Relaxed structures from a DFT study of In on Ga's site at the intrinsic stacking fault on (111) in GaP (F-43m)

They can include metastable forms, forms that only their symmetry keeps from distorting, and reference structures, such as a clean host or a free molecule. Many lattices were held, and may come from another functional. Learned potentials proposed many of the starting structures, and made any amorphous part.

A periodic cell with the fault and a point defect at one site (95 Ga, 1 In and 96 P atoms), relaxed in r2SCAN:
192
Lattice="11.5961 -6.695 0 0 13.3901 0 0 0 25.2799" pbc="T T T"
Ga 3.884 -0.01 0.018
Ga 1.934 3.369 0.018
Ga 11.579 6.685 0.018
P 5.801 -3.345 2.353
P 9.665 -3.345 2.35
P 3.878 -0.005 2.377
P 7.733 0.001 2.353
P 9.663 3.35 2.353
P 1.934 3.364 2.378
P 5.799 3.35 2.35
P 0.002 6.699 2.353
P 3.866 6.699 2.353
P 7.731 6.696 2.353
P 11.585 6.691 2.377
P 1.934 10.045 2.35
Ga 7.733 -4.462 3.141
Ga 1.934 -1.116 3.146
Ga 9.666 -1.113 3.141
Ga -0.001 2.235 3.146
Ga 3.868 2.235 3.146
Ga 7.731 2.233 3.141
Ga 5.798 5.582 3.141
Ga 0 8.931 3.141
Ga 3.867 8.931 3.141
Ga 5.808 -1.119 3.156
Ga 1.934 5.593 3.156
Ga 9.655 5.576 3.156
P 7.733 -4.461 5.508
P 1.933 -1.114 5.511
P 5.804 -1.116 5.518
P 9.665 -1.114 5.507
P 0 2.235 5.511
P 3.868 2.235 5.511
P 7.731 2.234 5.507
P 1.933 5.587 5.519
P 5.798 5.581 5.508
P 9.66 5.579 5.518
P 0.001 8.93 5.507
P 3.866 8.93 5.508
Ga 9.664 -5.577 6.299
Ga 3.867 -2.229 6.298
Ga 7.736 -2.231 6.301
Ga 1.934 1.119 6.296
Ga 5.8 1.118 6.299
Ga 9.664 1.119 6.294
Ga 0.001 4.466 6.298
Ga 3.866 4.467 6.299
Ga 7.728 4.464 6.301
Ga 1.934 7.818 6.301
Ga 5.799 7.813 6.294
Ga 0 11.16 6.298
P 9.664 -5.578 8.663
P 3.865 -2.231 8.663
P 7.733 -2.232 8.664
P 1.933 1.117 8.661
P 5.798 1.117 8.663
P 9.663 1.117 8.659
P 0 4.464 8.663
P 3.866 4.464 8.663
P 7.729 4.463 8.665
P 1.933 7.814 8.664
P 5.798 7.811 8.659
P 0 11.159 8.663
Ga 5.798 -3.348 9.453
Ga 9.665 -3.347 9.457
Ga 0.001 0.001 9.454
Ga 3.866 0.001 9.455
Ga 7.732 0.001 9.454
Ga 1.933 3.348 9.455
Ga 5.798 3.348 9.458
Ga 9.664 3.348 9.454
Ga -0.001 6.696 9.453
Ga 3.866 6.696 9.454
Ga 7.731 6.696 9.454
Ga 1.933 10.044 9.457
P 9.663 -3.348 11.833
P 0 -0.001 11.831
P 3.865 -0.001 11.831
P 7.731 0.001 11.829
P 11.594 -0.002 11.829
P 1.932 3.346 11.831
P 5.798 3.347 11.833
P 9.664 3.345 11.829
P 3.867 6.693 11.829
P 7.73 6.696 11.83
P 1.932 10.041 11.833
P 5.796 10.04 11.829
Ga 3.865 -2.233 12.626
Ga 7.728 -2.231 12.621
Ga 1.932 1.115 12.628
Ga 5.798 1.114 12.626
Ga 9.663 1.115 12.627
Ga 0 4.462 12.625
Ga 3.864 4.462 12.625
Ga 7.733 4.464 12.622
Ga 1.932 7.806 12.622
Ga 5.798 7.81 12.627
Ga 9.663 7.809 12.625
Ga -0.001 11.157 12.625
P 9.664 -5.58 15.001
P 7.723 -2.229 14.995
P 1.933 1.114 15.005
P 5.798 1.115 15.001
P 9.664 1.114 15.004
P -0.001 4.46 15.001
P 3.867 4.461 15.001
P 7.739 4.466 14.995
P 1.933 7.8 14.995
P 5.799 7.809 15.004
P 0.002 11.156 15.001
P 3.864 11.156 15.001
Ga 9.654 -3.344 15.778
Ga 3.867 -0.002 15.794
Ga 7.729 0.001 15.793
Ga 1.933 3.347 15.793
Ga 9.667 3.346 15.793
Ga 5.808 3.351 15.778
Ga 0 6.691 15.793
Ga 3.867 6.691 15.793
Ga 7.733 6.695 15.793
Ga 1.933 10.03 15.779
Ga 5.796 10.041 15.793
Ga 0 13.388 15.794
P 9.647 -3.341 18.137
P 5.814 3.354 18.137
P 1.933 10.021 18.138
P 3.865 -0.002 18.16
P 7.729 0 18.158
P 1.933 3.345 18.16
P 9.667 3.346 18.159
P -0.001 6.689 18.159
P 3.867 6.689 18.159
P 7.733 6.695 18.159
P 5.795 10.041 18.159
P 0 13.388 18.16
Ga 11.575 -4.453 18.919
Ga 5.798 -1.118 18.949
Ga 9.66 -1.116 18.946
Ga 3.886 2.241 18.92
Ga 7.735 2.231 18.946
Ga 1.933 5.576 18.949
Ga 5.802 5.579 18.946
Ga 9.664 5.577 18.95
Ga 0 8.92 18.946
Ga 3.865 8.92 18.946
Ga 7.727 8.926 18.947
Ga 1.934 12.247 18.92
P 11.488 -4.401 21.271
P 5.795 -1.115 21.317
P 9.647 -1.102 21.314
P 7.752 2.238 21.315
P 11.593 2.208 21.315
P 3.974 2.293 21.272
P 1.933 5.574 21.317
P 5.816 5.593 21.314
P 9.667 5.58 21.318
P 3.869 8.903 21.315
P 7.71 8.933 21.315
P 1.933 12.147 21.271
Ga 7.727 -2.23 22.106
Ga 11.576 -2.204 22.105
In 1.933 1.114 22.109
Ga 5.833 1.118 22.105
Ga 9.664 1.115 22.108
Ga 11.582 4.43 22.105
Ga 3.886 4.491 22.105
Ga 7.736 4.465 22.106
Ga 1.933 7.804 22.106
Ga 5.798 7.81 22.108
Ga 9.629 7.813 22.105
Ga 3.881 11.125 22.105
P 9.663 -5.578 24.475
P 3.866 -2.231 24.475
P 7.73 -2.23 24.474
P 5.799 1.116 24.474
P 9.664 1.117 24.476
P 0.001 4.465 24.474
P 3.866 4.465 24.474
P 7.733 4.465 24.474
P 1.933 7.81 24.474
P 5.799 7.812 24.476
P 0 11.158 24.474
P 1.934 1.117 24.614
Ga 5.799 -3.347 25.266
Ga 9.663 -3.346 25.263
Ga 7.732 0.001 25.265
Ga 5.8 3.349 25.263
Ga 9.664 3.348 25.265
Ga 0 6.696 25.266
Ga 3.867 6.696 25.265
Ga 7.731 6.696 25.265
Ga 1.933 10.042 25.263

A periodic cell with the fault and a point defect at one site (95 Ga, 1 In and 96 P atoms), relaxed in r2SCAN:
192
Lattice="11.5961 -6.695 0 0 13.3901 0 0 0 25.2799" pbc="T T T"
P 5.796 -3.346 2.351
P 9.663 -3.347 2.352
P 3.866 0.001 2.351
P 7.73 0.001 2.352
P 1.933 3.349 2.351
P 9.663 3.348 2.351
P 5.799 3.35 2.351
P -0.001 6.694 2.351
P 3.864 6.696 2.352
P 7.73 6.696 2.352
P 1.933 10.043 2.351
P 0 0.001 2.488
Ga 7.729 -4.462 3.141
Ga 5.798 -1.114 3.142
Ga 9.662 -1.115 3.143
Ga 3.866 2.234 3.14
Ga 7.731 2.233 3.142
Ga 1.933 5.58 3.142
Ga 5.797 5.581 3.142
Ga 0 8.926 3.141
Ga 3.865 8.927 3.142
Ga 1.95 -1.125 3.173
Ga 0 2.253 3.174
Ga 9.646 5.57 3.173
P 7.73 -4.461 5.508
P 1.944 -1.121 5.533
P 5.798 -1.115 5.51
P 9.663 -1.112 5.51
P -0.001 2.247 5.534
P 3.864 2.234 5.508
P 7.728 2.234 5.51
P 11.595 2.233 5.508
P 1.931 5.583 5.51
P 5.796 5.58 5.51
P 9.651 5.574 5.534
P 3.866 8.928 5.51
Ga 9.66 -5.576 6.302
Ga 3.874 -2.235 6.311
Ga 7.731 -2.229 6.297
Ga 11.595 -2.219 6.312
Ga 1.934 1.119 6.302
Ga 5.796 1.117 6.298
Ga 9.661 1.119 6.298
Ga 3.863 4.466 6.298
Ga 7.721 4.461 6.312
Ga 1.933 7.814 6.298
Ga 5.798 7.812 6.297
Ga -0.001 11.158 6.302
P 9.661 -5.576 8.666
P 3.869 -2.232 8.673
P 7.73 -2.229 8.663
P 11.595 -2.224 8.673
P 1.933 1.119 8.666
P 5.796 1.118 8.663
P 9.662 1.119 8.664
P 3.863 4.466 8.663
P 7.725 4.463 8.673
P 11.595 4.464 8.667
P 1.931 7.814 8.663
P 5.797 7.813 8.663
Ga 11.595 -6.693 9.456
Ga 5.801 -3.347 9.461
Ga 9.662 -3.344 9.458
Ga 3.865 0.002 9.458
Ga 7.729 0.003 9.457
Ga 11.595 0.007 9.462
Ga 5.793 3.348 9.462
Ga 9.662 3.349 9.459
Ga 1.932 3.351 9.459
Ga 3.864 6.697 9.456
Ga 7.728 6.697 9.458
Ga 1.932 10.044 9.458
P 5.799 -3.347 11.836
P 9.662 -3.346 11.834
P -0.001 0.001 11.833
P 3.865 0.002 11.834
P 7.73 0.002 11.833
P 1.932 3.349 11.834
P 5.795 3.348 11.837
P 9.663 3.349 11.835
P -0.001 6.698 11.837
P 3.864 6.697 11.833
P 7.73 6.697 11.834
P 1.931 10.044 11.834
Ga 9.663 -5.578 12.628
Ga 3.864 -2.23 12.626
Ga 7.731 -2.229 12.63
Ga 11.595 -2.231 12.626
Ga 1.931 1.117 12.629
Ga 5.797 1.116 12.63
Ga 9.661 1.118 12.63
Ga 3.863 4.466 12.63
Ga 7.73 4.465 12.626
Ga 1.933 7.813 12.63
Ga 5.797 7.811 12.63
Ga -0.001 11.16 12.629
P 9.664 -5.578 15.004
P 3.864 -2.229 15
P 7.731 -2.23 15.005
P 1.933 1.117 15.004
P 5.799 1.117 15.005
P 9.663 1.117 15.006
P 0 4.462 15.001
P 3.866 4.465 15.006
P 7.733 4.466 15.001
P 1.934 7.811 15.006
P 5.798 7.811 15.005
P 0.001 11.16 15.005
Ga 5.795 -3.345 15.789
Ga 9.665 -3.346 15.793
Ga 0.001 0.001 15.795
Ga 3.866 0.001 15.793
Ga 7.731 0.001 15.796
Ga 1.932 3.349 15.793
Ga 9.664 3.349 15.793
Ga 5.802 3.35 15.79
Ga 0.001 6.693 15.79
Ga 3.866 6.696 15.796
Ga 7.732 6.696 15.793
Ga 1.934 10.044 15.793
P 5.792 -3.344 18.152
P 9.664 -3.349 18.157
P 0.002 -0.001 18.161
P 3.866 0 18.157
P 7.732 -0.001 18.161
P 1.934 3.346 18.157
P 9.666 3.347 18.157
P 5.807 3.351 18.152
P 0.001 6.686 18.153
P 3.866 6.694 18.161
P 7.732 6.695 18.157
P 1.933 10.041 18.157
Ga 7.723 -4.459 18.933
Ga 1.935 -1.117 18.948
Ga 5.798 -1.115 18.947
Ga 9.664 -1.119 18.948
Ga 0.001 2.231 18.948
Ga 3.875 2.236 18.933
Ga 7.734 2.232 18.947
Ga 1.934 5.576 18.948
Ga 5.801 5.58 18.947
Ga 9.664 5.578 18.948
Ga 0.001 8.916 18.933
Ga 3.864 8.926 18.947
P 7.715 -4.455 21.293
P 1.934 -1.117 21.315
P 5.797 -1.114 21.314
P 9.663 -1.121 21.314
P 0.002 2.23 21.315
P 3.883 2.24 21.293
P 7.735 2.232 21.314
P 1.934 5.574 21.314
P 5.802 5.58 21.314
P 9.665 5.578 21.315
P 0.001 8.907 21.293
P 3.863 8.926 21.314
Ga 9.643 -5.568 22.074
Ga 3.866 -2.233 22.105
Ga 7.728 -2.231 22.102
Ga 1.955 1.127 22.075
Ga 5.803 1.117 22.102
Ga 9.665 1.111 22.102
Ga 0.001 4.461 22.106
Ga 3.87 4.464 22.102
Ga 7.733 4.463 22.105
Ga 1.934 7.805 22.102
Ga 5.795 7.811 22.102
Ga 0.002 11.133 22.075
P 9.553 -5.515 24.426
P 2.042 1.178 24.427
P 0.001 11.032 24.427
P 3.862 -2.23 24.473
P 7.714 -2.218 24.47
P 5.82 1.124 24.47
P 9.66 1.093 24.47
P 0 4.458 24.474
P 3.883 4.478 24.47
P 7.735 4.465 24.473
P 1.937 7.788 24.47
P 5.777 7.818 24.47
In 11.594 -6.695 25.263
Ga 5.793 -3.345 25.264
Ga 9.643 -3.319 25.262
Ga 3.902 0.004 25.261
Ga 7.731 0 25.264
Ga 9.65 3.315 25.262
Ga 1.954 3.376 25.261
Ga 5.804 3.351 25.263
Ga 0 6.688 25.264
Ga 3.866 6.695 25.264
Ga 7.696 6.698 25.262
Ga 1.948 10.01 25.262
